Relaxed structures: I-42m Ag2ZnSnS4(001) on P63/mmc WSe2(0001)

3 cells of Ag2ZnSnS4(001) on 10 of WSe2(0001), with [010] along [1-100]; the film is strained by +4.8% and +0.9% in the plane and −3.7% along its normal. The learned potential PET-MAD placed the film on the substrate, for up to three pairs of terminations. DFT then relaxed up to 6 Å on each side of the interface, with the rest of the substrate held and the rest of the film rigid, and the same atoms of each slab alone.

The strained slab of I-42m Ag2ZnSnS4(001) alone (24 Ag, 48 S, 12 Sn and 12 Zn atoms), relaxed in r2SCAN+rVV10:
96
Lattice="0 5.7146 0 -16.4966 0 0 0 0 34.56" pbc="T T F"
Ag -13.784 4.737 6.753
Ag -8.285 4.737 6.754
Ag -2.787 4.737 6.753
S -12.169 0.651 7.093
S -6.671 0.65 7.095
S -1.172 0.65 7.095
S -15.391 3.103 7.093
S -9.892 3.103 7.095
S -4.394 3.102 7.095
Sn -13.783 1.875 8.491
Sn -8.284 1.876 8.493
Sn -2.786 1.874 8.492
Zn -11.033 4.736 8.456
Zn -5.534 4.735 8.457
Zn -0.035 4.735 8.455
S -15.177 0.401 9.85
S -9.677 0.401 9.85
S -12.387 3.351 9.845
S -6.888 3.352 9.845
S -1.39 3.352 9.845
S -4.179 0.4 9.85
Ag -11.042 1.872 11.431
Ag -5.543 1.872 11.431
Ag -0.044 1.872 11.431
Ag -13.784 4.725 11.423
Ag -8.285 4.725 11.423
Ag -2.786 4.725 11.423
S -12.448 0.474 13.002
S -6.95 0.474 13.002
S -1.451 0.474 13.002
S -15.124 3.264 13.002
S -9.625 3.264 13.002
S -4.126 3.264 13.002
Sn -11.037 4.727 14.347
Sn -5.538 4.727 14.347
Sn -0.039 4.727 14.347
Zn -13.786 1.871 14.362
Zn -8.287 1.871 14.362
Zn -2.788 1.871 14.362
S -15.132 0.468 15.703
S -9.633 0.468 15.703
S -4.135 0.468 15.703
S -12.441 3.275 15.706
S -6.942 3.275 15.706
S -1.443 3.275 15.706
Ag -11.034 1.867 17.274
Ag -5.535 1.867 17.274
Ag -0.037 1.867 17.274
Ag -13.791 4.73 17.282
Ag -8.292 4.73 17.282
Ag -2.793 4.73 17.282
S -12.375 0.407 18.853
S -6.876 0.407 18.853
S -1.377 0.407 18.853
S -15.198 3.332 18.853
S -9.699 3.332 18.853
S -4.2 3.332 18.853
Sn -13.786 1.869 20.198
Sn -8.287 1.869 20.198
Sn -2.788 1.869 20.198
Zn -11.036 4.729 20.212
Zn -5.537 4.729 20.212
Zn -0.038 4.729 20.212
S -15.191 0.417 21.557
S -9.692 0.417 21.557
S -4.193 0.417 21.557
S -12.383 3.325 21.554
S -6.884 3.325 21.554
S -1.385 3.325 21.554
Ag -11.042 1.872 23.133
Ag -5.543 1.872 23.133
Ag -0.044 1.872 23.133
Ag -13.784 4.725 23.125
Ag -8.285 4.725 23.125
Ag -2.786 4.725 23.125
S -12.43 0.492 24.71
S -6.931 0.492 24.71
S -1.433 0.492 24.71
S -15.144 3.256 24.708
S -9.645 3.256 24.708
S -4.146 3.256 24.708
Zn -13.791 1.87 26.102
Zn -8.292 1.87 26.102
Zn -2.793 1.87 26.102
Sn -11.04 4.727 26.068
Sn -5.541 4.727 26.068
Sn -0.042 4.727 26.068
S -14.931 0.245 27.468
S -9.433 0.245 27.468
S -3.934 0.245 27.468
S -12.658 3.503 27.464
S -7.159 3.503 27.464
S -1.66 3.503 27.464
Ag -11.057 1.863 27.807
Ag -5.558 1.863 27.807
Ag -0.059 1.863 27.807
